Relaxed structures from a DFT study of interstitial H in amorphous Ga-Zn oxide (Ga:Zn = 1:5)

They can include metastable forms and reference structures, such as a clean host or a free molecule. Learned potentials proposed many of the starting structures, and made any amorphous part.

A periodic cell (Ga12HO78Zn60, charge +1), relaxed in HSE06:
151
Lattice="12.4148 0 0 0 12.4148 0 0 0 12.4148" pbc="T T T"
Zn 11.053 8.258 0.268
Ga 0.393 11.424 0.251
Zn 9.067 6.01 0.742
Zn 10.719 1.433 0.906
O 1.639 4.747 0.957
O 9.281 7.901 1.021
O 4.621 5.218 1.249
Zn 5.361 0.282 1.318
O 10.935 5.07 1.312
O 0.136 7.868 1.332
Zn 7.513 9.546 1.282
O 3.509 0.601 1.425
O 5.91 8.289 1.389
O 9.757 12.203 1.52
Zn 6.695 3.412 1.678
O 7.56 5.223 1.694
Zn 0.456 6.09 1.74
O 6.792 1.509 1.929
Zn 5.984 6.437 2.009
O 6.32 11.119 2.01
O 0.604 11.205 2.087
Ga 3.035 4.975 2.155
Zn 7.918 12.326 2.288
Zn 0.476 9.282 2.521
Zn 2.69 11.738 2.565
O 11.3 2.119 2.691
Ga 11.155 3.995 2.842
Zn 5.179 9.673 2.781
Zn 9.355 8.245 2.925
O 2.41 6.497 2.954
O 8.559 10.114 2.989
Zn 0.209 0.626 3.084
Zn 10.337 11.031 3.156
O 3.41 10.132 3.257
O 3.636 3.699 3.369
O 0.198 4.856 3.542
Zn 8.213 4.928 3.543
O 10.956 9.213 3.521
O 1.952 0.707 3.779
O 6.697 3.669 3.792
O 5.304 6.138 3.924
Zn 6.633 1.689 3.971
O 9.785 3.956 4.047
O 8.454 6.861 4.003
O 8.249 0.563 4.234
Ga 3.12 2.037 4.166
Zn 10.089 1.424 4.258
O 0.975 8.62 4.332
O 11.324 12.216 4.333
Ga 5.102 4.294 4.441
Zn 0.873 6.618 4.357
Zn 3.543 6.819 4.481
O 6.204 9.132 4.485
Zn 7.493 10.642 4.5
O 4.817 1.496 4.584
Zn 6.677 7.258 4.813
Zn 2.548 9.634 4.859
Ga 11.722 8.822 5.132
Zn 0.911 4.113 5.202
O 11.506 7.029 5.453
O 2.221 2.808 5.595
Zn 9.566 6.812 5.557
O 2.143 5.769 5.682
O 3.572 8.217 5.841
Zn 0.122 11.69 5.819
Zn 10.373 3.864 5.947
H 8.498 9.041 5.893
Zn 5.097 9.336 6.065
O 10.041 1.989 6.18
O 4.783 4.223 6.215
Zn 8.424 0.662 6.376
Zn 5.017 1.043 6.438
O 1.748 10.575 6.392
O 7.969 11.003 6.353
O 9.032 8.53 6.509
O 11.554 9.998 6.524
O 5.076 11.302 6.489
O 6.837 6.554 6.63
O 12.135 4.183 6.719
O 9.658 5.411 6.848
Zn 2.964 4.305 6.903
O 6.811 1.48 6.987
O 0.253 0.665 7.098
Zn 2.554 7.097 7.125
Zn 1.778 1.783 7.222
Zn 11.859 6.092 7.165
Zn 9.783 10.363 7.32
Zn 3.226 11.344 7.302
O 3.427 0.843 7.527
Zn 8.025 5.178 7.543
Zn 5.396 5.541 7.505
Ga 11.051 1.265 7.601
Ga 6.554 11.067 7.574
Zn 0.733 9.479 7.683
Zn 7.552 7.975 7.773
O 6.076 9.214 7.817
O 9.785 12.354 7.779
O 0.807 7.487 7.852
O 3.739 6.079 8.247
O 1.957 3.445 8.371
Zn 6.694 2.573 8.542
O 6.745 4.614 8.74
Zn 0.038 3.906 8.792
O 11.625 5.743 9.123
O 11.377 2.202 9.183
O 3.644 10.878 9.201
O 6.952 11.663 9.234
O 9.59 9.947 9.285
Zn 3.962 0.401 9.416
O 8.298 7.294 9.417
Zn 4.922 9.383 9.4
Zn 8.842 11.867 9.412
O 5.021 2.081 9.515
O 0.657 9.348 9.627
Zn 3.294 2.944 9.674
Ga 0.326 7.268 9.727
Zn 9.993 6.398 9.975
O 7.921 2.219 10.107
Zn 3.535 6.603 10.065
Zn 7.155 5.934 10.233
Zn 11.255 9.71 10.214
Zn 9.861 1.863 10.362
Zn 8.221 9.054 10.388
O 2.442 1.31 10.52
Zn 2.372 9.887 10.494
O 1.638 6.431 10.7
O 3.72 8.445 10.671
Zn 0.578 1.707 10.83
O 11.195 7.75 10.779
O 6.322 9.227 10.768
O 9.862 0.032 10.889
Zn 6.177 1.709 11.046
O 0.339 3.712 11.021
O 3.43 4.348 11.04
O 5.494 6.274 11.12
Zn 6.478 11.12 11.135
O 8.862 5.386 11.276
Zn 8.191 3.588 11.483
Ga 1.718 4.815 11.55
O 5.357 0.108 11.704
Ga 4.975 4.714 11.95
O 1.988 11.08 11.913
Zn 3.082 0.305 12.043
Zn 5.224 8.126 11.964
O 6.284 3.431 12.118
Zn 11.25 4.085 12.116
O 8.237 10.354 12.052
O 9.89 2.754 12.162
O 11.324 10.318 12.171
Ga 9.751 11.337 12.289
O 12.309 0.766 12.38

A periodic cell (Ga12HO78Zn60, charge -1), relaxed in r2SCAN:
151
Lattice="12.4148 0 0 0 12.4148 0 0 0 12.4148" pbc="T T T"
Zn 11.043 8.299 0.246
Ga 0.404 11.428 0.253
Zn 9.138 6.022 0.8
Zn 10.708 1.443 0.933
O 1.639 4.786 0.987
O 9.269 7.937 1.026
Zn 5.402 0.267 1.25
Zn 7.543 9.473 1.246
O 4.643 5.13 1.3
O 0.111 7.895 1.341
O 3.542 0.577 1.423
O 10.984 5.093 1.362
O 5.932 8.244 1.414
Zn 6.801 3.348 1.634
O 9.751 12.186 1.571
O 7.606 5.183 1.659
Zn 0.4 6.099 1.711
O 6.795 1.458 1.946
O 6.334 11.059 1.859
Zn 6.009 6.384 1.993
O 0.662 11.216 2.097
Ga 3.031 5.013 2.189
Zn 0.462 9.307 2.537
Zn 7.874 12.164 2.505
Zn 2.746 11.724 2.589
O 11.393 2.116 2.687
Ga 11.226 3.985 2.841
Zn 5.289 9.711 2.848
Zn 9.396 8.25 2.936
O 2.447 6.565 2.965
Zn 0.242 0.605 3.093
O 8.533 10.115 3.086
Zn 10.309 11.077 3.216
O 3.497 10.156 3.324
O 3.582 3.723 3.416
Zn 8.264 4.891 3.531
O 10.979 9.255 3.513
O 0.252 4.846 3.578
O 1.99 0.694 3.808
O 6.723 3.682 3.789
O 5.292 6.1 3.902
O 8.496 6.813 3.936
Zn 6.658 1.705 3.968
O 9.828 3.88 4.039
O 8.339 0.747 4.22
Zn 10.13 1.551 4.246
Ga 3.102 2.067 4.211
Zn 0.892 6.644 4.328
O 0.99 8.659 4.347
O 11.337 12.257 4.36
Ga 5.105 4.258 4.455
Zn 3.576 6.833 4.518
O 6.192 9.023 4.502
O 4.842 1.637 4.634
Zn 6.699 7.166 4.768
Zn 2.584 9.643 4.894
Zn 7.896 9.918 4.921
Ga 11.716 8.841 5.149
Zn 0.935 4.143 5.262
O 11.508 7.036 5.422
Zn 9.521 6.953 5.586
O 2.226 2.81 5.671
O 2.137 5.797 5.676
Zn 0.117 11.706 5.838
O 3.601 8.22 5.908
Zn 10.37 3.911 5.964
Zn 5.131 9.386 6.085
O 10.051 2.038 6.233
O 4.788 4.304 6.238
O 8.971 8.709 6.225
Zn 8.451 0.706 6.31
O 1.76 10.598 6.412
O 7.973 11.168 6.389
Zn 4.976 1.058 6.454
O 11.565 10.022 6.539
O 5.035 11.354 6.474
O 6.89 6.575 6.593
O 12.128 4.21 6.756
O 9.649 5.479 6.822
Zn 2.969 4.315 6.99
O 0.255 0.668 7.131
O 6.785 1.371 7.07
Zn 2.51 7.103 7.137
Zn 11.814 6.128 7.156
Zn 9.712 10.338 7.238
Zn 1.775 1.77 7.293
Zn 3.236 11.333 7.358
Zn 5.339 5.726 7.473
O 3.429 0.842 7.604
Ga 11.052 1.281 7.646
Zn 8.035 5.223 7.586
Zn 7.677 8.113 7.589
Ga 6.546 11.258 7.575
Zn 0.731 9.52 7.704
O 6.207 9.372 7.767
O 9.83 12.345 7.792
O 0.772 7.527 7.856
O 3.549 5.902 8.247
O 1.905 3.412 8.429
Zn 6.654 2.632 8.504
O 6.699 4.631 8.704
Zn 0.015 3.939 8.836
H 5.5 7.28 8.788
O 11.606 5.776 9.11
O 11.378 2.205 9.245
O 9.587 9.931 9.241
O 3.74 10.83 9.219
O 8.281 7.287 9.348
Zn 4.998 9.189 9.32
O 6.957 11.734 9.291
Zn 8.858 11.862 9.387
Zn 4.039 0.365 9.49
O 5.02 2.099 9.537
O 0.672 9.395 9.646
Zn 3.276 2.919 9.694
Zn 6.572 6.404 9.742
Ga 0.306 7.286 9.733
Zn 9.945 6.447 9.936
Zn 3.5 6.592 10.049
O 7.936 2.309 10.063
Zn 11.249 9.76 10.189
Zn 8.224 9.056 10.347
Zn 9.834 1.867 10.429
O 2.399 1.297 10.53
Zn 2.426 9.903 10.482
O 1.609 6.433 10.717
O 3.713 8.428 10.684
Zn 0.517 1.746 10.827
O 11.175 7.803 10.76
O 6.331 9.187 10.793
O 9.87 0.014 10.887
Zn 6.264 1.696 11.007
O 0.26 3.745 11.058
O 3.394 4.303 11.084
Zn 6.455 11.083 11.134
Zn 8.168 3.775 11.347
O 5.416 6.274 11.252
O 9.362 5.279 11.388
O 5.355 0.125 11.641
Ga 1.674 4.805 11.573
O 2.005 11.071 11.919
Zn 11.022 4.218 11.978
Ga 4.963 4.662 11.979
Zn 5.181 8.138 12.019
O 8.266 10.321 12.033
Zn 3.031 0.344 12.061
O 6.331 3.428 12.085
O 9.815 2.712 12.226
O 11.329 10.331 12.176
Ga 9.74 11.356 12.324
O 12.312 0.769 12.399

A periodic cell (Ga12HO78Zn60, charge -1), relaxed in HSE06:
151
Lattice="12.4148 0 0 0 12.4148 0 0 0 12.4148" pbc="T T T"
Zn 11.06 8.294 0.245
Ga 0.401 11.427 0.256
Zn 9.141 6.016 0.793
Zn 10.703 1.438 0.935
O 1.655 4.787 0.979
O 9.291 7.924 1.023
Zn 5.411 0.274 1.258
O 4.646 5.125 1.304
O 0.127 7.884 1.336
Zn 7.532 9.495 1.258
O 3.551 0.574 1.424
O 10.991 5.08 1.361
O 5.929 8.253 1.415
Zn 6.772 3.361 1.646
O 9.747 12.179 1.563
O 7.608 5.188 1.661
Zn 0.402 6.085 1.709
O 6.339 11.069 1.88
O 6.796 1.469 1.958
Zn 6.008 6.391 1.987
O 0.659 11.211 2.091
Ga 3.035 5.011 2.188
Zn 0.475 9.296 2.531
Zn 7.877 12.183 2.508
Zn 2.745 11.738 2.598
O 11.385 2.119 2.686
Ga 11.225 3.983 2.841
Zn 9.4 8.248 2.925
Zn 5.283 9.72 2.856
O 2.446 6.555 2.965
Zn 0.242 0.608 3.091
O 8.54 10.107 3.09
Zn 10.317 11.069 3.205
O 3.492 10.166 3.332
O 3.592 3.726 3.414
Zn 8.268 4.893 3.527
O 10.986 9.252 3.505
O 0.246 4.851 3.571
O 1.988 0.721 3.791
O 6.714 3.695 3.789
O 5.293 6.113 3.899
O 8.499 6.816 3.94
Zn 6.656 1.72 3.975
O 9.832 3.89 4.036
O 8.336 0.749 4.226
Ga 3.111 2.073 4.211
Zn 10.131 1.539 4.255
Zn 0.89 6.644 4.334
O 0.987 8.655 4.345
O 11.341 12.253 4.352
Ga 5.105 4.279 4.45
Zn 3.572 6.835 4.514
O 6.193 9.028 4.507
O 4.835 1.609 4.628
Zn 6.706 7.172 4.764
Zn 2.572 9.643 4.896
Zn 7.898 9.916 4.925
Ga 11.716 8.841 5.136
Zn 0.936 4.146 5.254
O 11.505 7.045 5.425
Zn 9.522 6.953 5.59
O 2.227 2.816 5.66
O 2.134 5.797 5.672
O 3.593 8.224 5.901
Zn 0.105 11.709 5.851
Zn 10.37 3.91 5.963
Zn 5.133 9.373 6.088
O 10.056 2.038 6.231
O 4.782 4.311 6.224
O 8.961 8.703 6.234
Zn 8.443 0.706 6.321
Zn 4.991 1.042 6.45
O 1.756 10.599 6.416
O 7.971 11.162 6.399
O 11.561 10.016 6.525
O 5.041 11.342 6.491
O 6.883 6.574 6.587
O 12.13 4.214 6.746
O 9.645 5.473 6.82
O 6.791 1.42 7.045
Zn 2.967 4.319 6.984
O 0.25 0.679 7.131
Zn 2.507 7.098 7.129
Zn 11.813 6.125 7.154
Zn 9.712 10.329 7.24
Zn 1.778 1.775 7.279
Zn 3.236 11.335 7.357
Zn 5.337 5.714 7.477
O 3.428 0.841 7.59
Ga 11.049 1.285 7.645
Zn 8.019 5.225 7.558
Zn 7.669 8.097 7.597
Ga 6.548 11.218 7.58
Zn 0.72 9.515 7.696
O 6.194 9.351 7.775
O 9.834 12.347 7.787
O 0.773 7.526 7.855
O 3.545 5.909 8.242
O 1.911 3.409 8.425
Zn 6.654 2.632 8.514
O 6.702 4.635 8.699
Zn 0.014 3.932 8.827
H 5.499 7.262 8.793
O 11.61 5.776 9.107
O 11.365 2.212 9.236
O 9.587 9.927 9.245
O 3.728 10.835 9.221
Zn 4.99 9.209 9.338
O 6.964 11.726 9.278
O 8.284 7.288 9.359
Zn 8.869 11.85 9.379
Zn 4.016 0.377 9.472
O 5.014 2.1 9.534
O 0.667 9.393 9.635
Zn 3.272 2.923 9.707
Ga 0.308 7.28 9.725
Zn 6.581 6.391 9.752
Zn 9.952 6.444 9.946
Zn 3.503 6.594 10.047
O 7.932 2.308 10.07
Zn 11.252 9.752 10.195
Zn 9.831 1.861 10.428
Zn 8.219 9.051 10.355
O 2.41 1.298 10.545
Zn 2.415 9.9 10.482
O 1.607 6.431 10.71
O 3.705 8.428 10.687
O 11.187 7.799 10.757
O 6.325 9.202 10.799
O 9.85 0.012 10.893
Zn 0.536 1.753 10.856
Zn 6.246 1.712 11.01
O 0.271 3.745 11.065
O 3.399 4.316 11.085
Zn 6.469 11.099 11.126
O 5.427 6.276 11.267
Zn 8.173 3.757 11.364
O 9.363 5.269 11.387
Ga 1.679 4.811 11.57
O 5.366 0.129 11.653
O 1.995 11.07 11.918
Zn 11.023 4.212 11.979
Ga 4.963 4.67 11.984
Zn 5.18 8.142 12.015
O 8.267 10.318 12.038
Zn 3.052 0.318 12.064
O 6.324 3.437 12.094
O 9.821 2.707 12.222
O 11.327 10.335 12.175
Ga 9.738 11.35 12.321
O 12.305 0.761 12.4

A periodic cell (Ga12HO78Zn60, charge -1), relaxed in r2SCAN:
151
Lattice="12.4148 0 0 0 12.4148 0 0 0 12.4148" pbc="T T T"
Zn 11.018 8.308 0.204
Ga 0.397 11.398 0.222
Zn 9.076 6 0.752
Zn 10.673 1.393 0.902
O 1.622 4.707 1.032
O 9.263 7.902 1.032
O 4.617 5.239 1.244
Zn 5.398 0.266 1.265
O 10.94 5.075 1.31
O 0.084 7.867 1.305
Zn 7.542 9.446 1.256
O 3.54 0.593 1.395
O 5.937 8.215 1.386
O 9.713 12.175 1.556
Zn 6.805 3.318 1.691
O 7.593 5.16 1.707
Zn 0.486 6.119 1.734
O 6.33 11.04 1.85
O 6.794 1.436 1.997
Zn 6.009 6.383 2.033
O 0.628 11.219 2.081
Ga 3.054 4.986 2.186
Zn 0.433 9.304 2.477
Zn 2.713 11.729 2.529
Zn 7.856 12.149 2.522
O 11.352 2.148 2.628
Ga 11.19 4.009 2.846
Zn 5.275 9.703 2.828
Zn 9.38 8.222 2.936
Zn 0.214 0.631 3.045
O 2.421 6.51 2.986
O 8.516 10.094 3.097
Zn 10.292 11.068 3.2
O 3.482 10.159 3.258
O 3.637 3.695 3.379
O 10.963 9.24 3.474
O 0.197 4.892 3.591
Zn 8.252 4.89 3.577
O 1.962 0.709 3.758
O 6.728 3.662 3.83
O 5.276 6.086 3.932
Zn 6.654 1.681 4.038
O 8.491 6.807 3.987
O 9.829 3.9 4.078
O 8.336 0.711 4.248
Ga 3.095 2.055 4.19
Zn 10.108 1.567 4.263
O 0.976 8.649 4.282
O 11.304 12.293 4.303
Zn 0.868 6.657 4.371
Ga 5.106 4.237 4.476
Zn 3.549 6.817 4.544
O 6.158 9.006 4.504
O 4.816 1.589 4.635
Zn 6.687 7.157 4.807
Zn 2.554 9.669 4.821
Zn 7.865 9.909 4.922
Ga 11.726 8.874 5.11
Zn 0.886 4.169 5.277
O 11.538 7.087 5.514
O 2.207 2.858 5.613
Zn 9.555 6.978 5.616
O 2.099 5.841 5.758
Zn 0.122 11.75 5.754
O 3.524 8.243 5.871
Zn 10.383 3.945 6.023
Zn 5.062 9.362 6.067
O 10.041 2.075 6.234
O 8.909 8.701 6.238
Zn 8.419 0.683 6.336
O 4.757 4.26 6.251
O 1.721 10.635 6.296
O 11.5 10.091 6.441
O 7.903 11.13 6.427
Zn 5.004 1.049 6.475
O 5.007 11.317 6.511
O 6.846 6.56 6.638
O 12.144 4.281 6.816
O 6.804 1.548 6.941
O 9.692 5.528 6.886
O 0.248 0.769 6.982
Zn 2.952 4.39 6.972
Zn 1.79 1.815 7.237
Zn 2.465 7.213 7.198
Zn 9.689 10.329 7.23
Zn 11.852 6.206 7.272
Zn 3.148 11.351 7.315
Zn 5.39 5.61 7.509
O 3.415 0.852 7.557
Ga 11.054 1.267 7.602
Zn 8.069 5.296 7.637
Zn 7.636 8.106 7.606
Ga 6.486 11.099 7.611
Zn 0.618 9.692 7.716
O 6.055 9.226 7.822
O 9.791 12.366 7.771
O 0.768 7.686 8.029
O 3.707 6.125 8.236
O 1.977 3.454 8.411
Zn 6.7 2.636 8.491
O 6.728 4.648 8.74
Zn 0.075 3.926 8.87
O 11.426 2.154 9.22
O 11.672 5.748 9.23
O 9.531 9.938 9.217
O 3.626 10.843 9.187
O 8.277 7.265 9.285
O 6.904 11.696 9.274
Zn 4.021 0.333 9.438
Zn 4.897 9.354 9.415
O 0.481 10.521 9.39
Zn 8.82 11.852 9.367
O 5.062 2.037 9.484
Zn 3.314 2.845 9.66
Ga 0.424 7.208 9.93
Zn 9.983 6.458 9.953
O 7.95 2.281 10.05
Zn 3.538 6.65 10.075
Zn 11.289 9.836 10.087
Zn 7.103 6.002 10.219
Zn 8.217 9.029 10.312
Zn 9.861 1.851 10.358
Zn 2.168 9.95 10.38
O 2.414 1.209 10.465
O 1.751 6.074 10.63
H 1.18 8.479 10.624
Zn 0.517 1.55 10.702
O 11.139 7.867 10.705
O 3.718 8.463 10.705
O 6.335 9.16 10.764
O 9.728 0.039 10.921
Zn 6.255 1.669 10.993
O 0.35 3.566 11.074
O 5.411 6.202 11.091
Zn 6.501 11.058 11.18
O 3.479 3.937 11.266
O 8.816 5.469 11.263
Zn 8.212 3.647 11.437
Ga 1.8 4.563 11.625
O 5.387 0.095 11.66
Zn 3.06 0.29 12.027
Ga 5 4.626 11.979
Zn 5.187 8.111 11.992
O 8.257 10.273 12.035
O 2.034 11.024 11.981
O 6.354 3.379 12.139
O 9.87 2.759 12.165
Zn 11.308 4.011 12.175
O 11.305 10.315 12.178
O 12.259 0.724 12.341
Ga 9.724 11.321 12.315

A periodic cell (Ga12HO78Zn60, charge -1), relaxed in HSE06:
151
Lattice="12.4148 0 0 0 12.4148 0 0 0 12.4148" pbc="T T T"
Zn 11.038 8.302 0.204
Ga 0.391 11.396 0.226
Zn 9.076 5.995 0.743
Zn 10.667 1.386 0.906
O 1.638 4.705 1.029
O 9.287 7.887 1.028
O 4.624 5.228 1.249
Zn 5.405 0.275 1.272
O 10.951 5.063 1.307
O 0.103 7.86 1.302
Zn 7.526 9.472 1.269
O 3.546 0.591 1.397
O 5.932 8.226 1.387
O 9.71 12.168 1.55
Zn 6.782 3.333 1.695
O 7.595 5.167 1.707
Zn 0.491 6.108 1.733
O 6.332 11.053 1.878
O 6.795 1.45 2.002
Zn 6.008 6.392 2.027
O 0.624 11.216 2.078
Ga 3.06 4.986 2.185
Zn 0.448 9.294 2.475
Zn 2.712 11.743 2.539
Zn 7.861 12.168 2.525
O 11.349 2.151 2.627
Ga 11.193 4.007 2.844
Zn 5.266 9.715 2.842
Zn 9.384 8.221 2.923
Zn 0.215 0.633 3.045
O 2.422 6.501 2.987
O 8.522 10.086 3.098
Zn 10.301 11.06 3.189
O 3.473 10.169 3.269
O 3.646 3.702 3.381
O 10.97 9.236 3.47
O 0.192 4.896 3.585
Zn 8.258 4.894 3.57
O 1.962 0.736 3.744
O 6.721 3.677 3.831
O 5.278 6.099 3.932
Zn 6.654 1.699 4.036
O 8.493 6.81 3.989
O 9.836 3.909 4.071
Ga 3.104 2.063 4.188
O 8.333 0.717 4.252
Zn 10.111 1.556 4.27
O 0.972 8.645 4.283
O 11.309 12.288 4.297
Zn 0.867 6.656 4.377
Ga 5.108 4.259 4.47
Zn 3.547 6.822 4.541
O 6.159 9.01 4.513
O 4.812 1.57 4.624
Zn 6.695 7.164 4.808
Zn 2.545 9.665 4.828
Zn 7.867 9.908 4.925
Ga 11.725 8.872 5.101
Zn 0.89 4.172 5.27
O 11.534 7.093 5.513
O 2.211 2.864 5.603
Zn 9.556 6.977 5.619
O 2.098 5.841 5.755
Zn 0.108 11.75 5.772
O 3.524 8.248 5.869
Zn 10.382 3.945 6.016
Zn 5.071 9.352 6.08
O 10.045 2.076 6.233
O 4.754 4.27 6.238
O 8.906 8.697 6.241
Zn 8.414 0.684 6.34
O 1.717 10.636 6.301
O 11.498 10.082 6.431
O 7.906 11.126 6.434
Zn 5.008 1.031 6.46
O 5.012 11.309 6.522
O 6.834 6.567 6.641
O 12.144 4.281 6.803
O 6.8 1.55 6.939
O 9.684 5.521 6.881
O 0.241 0.779 6.984
Zn 2.951 4.388 6.964
Zn 1.792 1.816 7.222
Zn 2.472 7.206 7.195
Zn 9.691 10.324 7.231
Zn 11.855 6.201 7.266
Zn 3.151 11.351 7.314
O 3.413 0.85 7.544
Zn 5.387 5.596 7.515
Ga 11.05 1.273 7.604
Zn 8.054 5.305 7.617
Zn 7.635 8.105 7.611
Ga 6.492 11.089 7.613
Zn 0.613 9.682 7.71
O 6.058 9.227 7.831
O 9.792 12.372 7.77
O 0.771 7.678 8.025
O 3.708 6.127 8.24
O 1.979 3.45 8.405
Zn 6.697 2.625 8.498
O 6.732 4.644 8.735
Zn 0.072 3.921 8.86
O 11.417 2.158 9.218
O 11.67 5.745 9.224
O 9.527 9.932 9.218
O 3.624 10.847 9.185
O 8.273 7.266 9.292
O 6.91 11.691 9.268
Zn 4.002 0.343 9.421
Zn 4.894 9.365 9.426
O 0.473 10.506 9.383
Zn 8.829 11.84 9.362
O 5.055 2.038 9.482
Zn 3.307 2.847 9.671
Ga 0.422 7.2 9.919
Zn 9.983 6.458 9.954
O 7.948 2.278 10.053
Zn 3.527 6.647 10.08
Zn 11.289 9.824 10.095
Zn 7.107 5.989 10.215
Zn 8.21 9.027 10.322
Zn 9.858 1.841 10.363
Zn 2.163 9.955 10.379
O 2.424 1.21 10.479
O 1.74 6.074 10.639
H 1.172 8.466 10.622
Zn 0.529 1.554 10.722
O 11.144 7.857 10.703
O 3.715 8.458 10.701
O 6.329 9.176 10.771
O 9.712 0.033 10.928
Zn 6.239 1.682 10.994
O 0.361 3.563 11.082
O 5.42 6.203 11.1
Zn 6.512 11.073 11.173
O 3.483 3.963 11.256
O 8.818 5.455 11.258
Zn 8.213 3.633 11.442
Ga 1.801 4.565 11.627
O 5.396 0.1 11.672
Zn 3.075 0.266 12.032
Ga 5.002 4.633 11.98
Zn 5.185 8.116 11.986
O 8.255 10.271 12.044
O 2.022 11.024 11.981
O 6.35 3.388 12.141
O 9.873 2.753 12.164
Zn 11.308 3.999 12.171
O 11.301 10.317 12.18
O 12.251 0.716 12.342
Ga 9.721 11.314 12.314

A periodic cell (Ga12HO78Zn60, charge -1), relaxed in r2SCAN:
151
Lattice="12.4148 0 0 0 12.4148 0 0 0 12.4148" pbc="T T T"
Ga 0.323 11.468 0.175
Zn 11.062 8.311 0.274
Zn 9.119 5.944 0.771
Zn 10.644 1.408 0.912
O 3.718 0.311 0.953
O 1.686 4.792 0.97
Zn 5.598 0.282 1.092
O 9.446 7.75 1.126
O 11.037 5.063 1.312
O 4.674 5.196 1.276
O 0.237 7.938 1.258
Zn 7.49 9.631 1.324
O 5.97 8.29 1.451
O 9.687 12.196 1.545
Zn 6.822 3.358 1.667
O 7.603 5.154 1.721
Zn 0.493 6.165 1.728
Zn 6.054 6.431 2.012
O 6.354 11.12 2.041
O 0.706 11.246 1.995
O 6.743 1.554 2.135
Ga 3.084 5.025 2.182
Zn 2.83 11.768 2.309
Zn 0.498 9.343 2.492
O 11.394 2.121 2.639
Zn 7.861 12.276 2.57
Ga 11.254 3.987 2.828
Zn 9.429 8.254 2.938
Zn 5.267 9.76 2.9
Zn 0.3 0.61 3.008
O 2.429 6.547 2.963
O 8.581 10.094 3.094
O 3.454 10.217 3.222
Zn 10.315 11.101 3.179
O 2.123 0.828 3.446
O 3.636 3.792 3.463
O 11.031 9.298 3.483
O 0.279 4.86 3.562
Zn 8.301 4.92 3.591
O 5.3 6.143 3.911
O 6.792 3.763 4
O 9.882 3.907 4.044
O 8.507 6.834 3.971
Zn 6.735 1.804 4.149
Ga 3.155 2.099 4.178
O 8.406 0.764 4.275
Zn 10.19 1.552 4.25
O 1.003 8.649 4.307
O 11.411 12.275 4.3
Zn 0.916 6.648 4.381
Ga 5.147 4.325 4.529
Zn 3.582 6.884 4.472
O 6.212 9.037 4.502
O 4.856 1.727 4.718
Zn 6.726 7.187 4.783
Zn 2.553 9.721 4.789
Zn 7.93 9.923 4.901
Ga 11.744 8.876 5.122
Zn 0.89 4.103 5.225
O 11.539 7.062 5.412
O 2.169 2.738 5.627
Zn 9.561 6.98 5.589
O 2.191 5.807 5.746
O 3.541 8.284 5.793
Zn 0.091 11.722 5.827
Zn 10.377 3.91 5.985
Zn 5.1 9.332 6.045
O 10.145 2.033 6.223
O 9 8.729 6.226
O 4.762 4.432 6.321
O 1.722 10.641 6.313
Zn 8.473 0.719 6.371
O 7.975 11.166 6.379
O 5.045 11.339 6.438
Zn 5.095 1.047 6.491
O 11.572 10.028 6.543
O 6.895 6.607 6.612
Zn 2.94 4.248 6.8
O 12.162 4.222 6.759
O 9.67 5.487 6.808
O 6.869 1.705 6.855
O 0.318 0.669 7.147
Zn 11.867 6.148 7.13
Zn 2.634 7.172 7.171
Zn 3.222 11.37 7.216
Zn 9.727 10.36 7.262
Zn 1.829 1.784 7.37
Ga 6.533 11.055 7.518
O 3.506 0.829 7.636
Ga 11.1 1.27 7.649
Zn 8.046 5.273 7.559
Zn 5.387 5.784 7.564
Zn 7.746 8.115 7.601
O 6.138 9.219 7.739
Zn 0.787 9.514 7.679
O 0.849 7.493 7.82
O 9.821 12.384 7.824
Zn 6.746 2.749 8.442
O 2.034 3.558 8.371
O 4.112 6.933 8.442
O 6.713 4.762 8.739
Zn 0.056 3.964 8.812
O 3.306 10.114 8.805
O 11.574 5.785 9.079
O 6.875 11.861 9.082
O 11.469 2.208 9.233
Zn 4.835 8.776 9.212
O 9.479 9.977 9.23
O 8.275 7.39 9.347
H 3.659 10.816 9.413
Zn 8.747 11.898 9.412
Zn 4.192 0.551 9.455
O 5.141 2.289 9.558
O 0.51 9.301 9.605
Zn 3.343 3.028 9.726
Ga 0.253 7.291 9.689
O 8.076 2.41 9.909
Zn 9.944 6.479 9.952
Zn 7.17 6.054 10.225
Zn 11.106 9.719 10.217
Zn 3.546 6.579 10.276
Zn 9.9 1.834 10.361
Zn 8.055 9.162 10.37
O 2.409 1.453 10.45
O 6.133 9.384 10.625
Zn 2.175 9.513 10.644
O 1.582 6.445 10.651
Zn 5.751 11.34 10.683
Zn 0.563 1.723 10.805
O 11.152 7.758 10.796
O 9.79 0.007 10.903
Zn 6.428 1.715 10.944
O 0.357 3.769 10.998
O 3.49 4.545 11.005
O 3.657 8.387 10.989
O 5.593 6.361 11.229
O 8.873 5.465 11.272
Zn 8.237 3.668 11.392
Ga 1.721 4.861 11.565
O 1.799 11.058 11.646
Zn 3.198 12.401 11.591
O 6.637 0.134 11.883
Ga 5.083 4.75 11.97
O 6.37 3.448 12.095
Zn 11.274 4.068 12.112
Zn 5.284 8.293 12.054
O 8.445 9.948 12.124
O 9.881 2.775 12.157
O 11.275 10.348 12.165
Ga 9.607 11.307 12.31
O 12.257 0.821 12.357
